Relaxed crystal structures

K2LiVSe4 (Fddd), relaxed in r2SCAN+rVV10:
{"group": "Fddd", "origin": 2, "cell": {"a": 6.01, "b": 12.992, "c": 22.857}, "sites": [["K", "16g", 0.125, 0.125, 0.4441], ["Li", "8a", 0.125, 0.125, 0.125], ["V", "8b", 0.125, 0.125, 0.625], ["Se", "32h", 0.0935, 0.2734, 0.9324]]}

K2NaVSe4 (Fddd), relaxed in r2SCAN+rVV10:
{"group": "Fddd", "origin": 2, "cell": {"a": 6.695, "b": 13.155, "c": 22.039}, "sites": [["K", "16g", 0.125, 0.125, 0.4414], ["Na", "8a", 0.125, 0.125, 0.125], ["V", "8b", 0.125, 0.125, 0.625], ["Se", "32h", 0.0653, 0.2718, 0.9352]]}

Cs2NaVTe4 (Fddd), relaxed in r2SCAN+rVV10:
{"group": "Fddd", "origin": 2, "cell": {"a": 7.144, "b": 14.473, "c": 26.104}, "sites": [["Cs", "16g", 0.125, 0.125, 0.4439], ["Na", "8a", 0.125, 0.125, 0.125], ["V", "8b", 0.125, 0.125, 0.625], ["Te", "32h", 0.0722, 0.2743, 0.9318]]}

Cs2CuVS4 (Fddd), relaxed in r2SCAN+rVV10:
{"group": "Fddd", "origin": 2, "cell": {"a": 5.436, "b": 13.92, "c": 24.217}, "sites": [["Cs", "16g", 0.125, 0.125, 0.447], ["Cu", "8a", 0.125, 0.125, 0.125], ["V", "8b", 0.125, 0.125, 0.625], ["S", "32h", 0.1075, 0.2853, 0.9261]]}

Cs2CuVSe4 (Fddd), relaxed in r2SCAN+rVV10:
{"group": "Fddd", "origin": 2, "cell": {"a": 5.65, "b": 14.34, "c": 24.893}, "sites": [["Cs", "16g", 0.125, 0.125, 0.4455], ["Cu", "8a", 0.125, 0.125, 0.125], ["V", "8b", 0.125, 0.125, 0.625], ["Se", "32h", 0.1099, 0.2827, 0.9283]]}

K2CuVSe4 (Fddd), relaxed in r2SCAN+rVV10:
{"group": "Fddd", "origin": 2, "cell": {"a": 5.591, "b": 13.175, "c": 23.223}, "sites": [["K", "16g", 0.125, 0.125, 0.4441], ["Cu", "8a", 0.125, 0.125, 0.125], ["V", "8b", 0.125, 0.125, 0.625], ["Se", "32h", 0.1091, 0.2737, 0.9322]]}

Cs2CuVTe4 (Fddd), relaxed in r2SCAN+rVV10:
{"group": "Fddd", "origin": 2, "cell": {"a": 6.035, "b": 15.068, "c": 26.296}, "sites": [["Cs", "16g", 0.125, 0.125, 0.4438], ["Cu", "8a", 0.125, 0.125, 0.125], ["V", "8b", 0.125, 0.125, 0.625], ["Te", "32h", 0.1157, 0.2799, 0.9306]]}

Na2CuVS4 (Fddd), relaxed in r2SCAN+rVV10:
{"group": "Fddd", "origin": 2, "cell": {"a": 5.33, "b": 12.013, "c": 20.836}, "sites": [["Na", "16g", 0.125, 0.125, 0.4441], ["Cu", "8a", 0.125, 0.125, 0.125], ["V", "8b", 0.125, 0.125, 0.625], ["S", "32h", 0.1045, 0.2689, 0.9342]]}

Cs2TlVSe4 (Fddd), relaxed in r2SCAN+rVV10:
{"group": "Fddd", "origin": 2, "cell": {"a": 7.493, "b": 13.186, "c": 24.556}, "sites": [["Cs", "16g", 0.125, 0.125, 0.4456], ["Tl", "8a", 0.125, 0.125, 0.125], ["V", "8b", 0.125, 0.125, 0.625], ["Se", "32h", 0.0549, 0.2776, 0.9286]]}
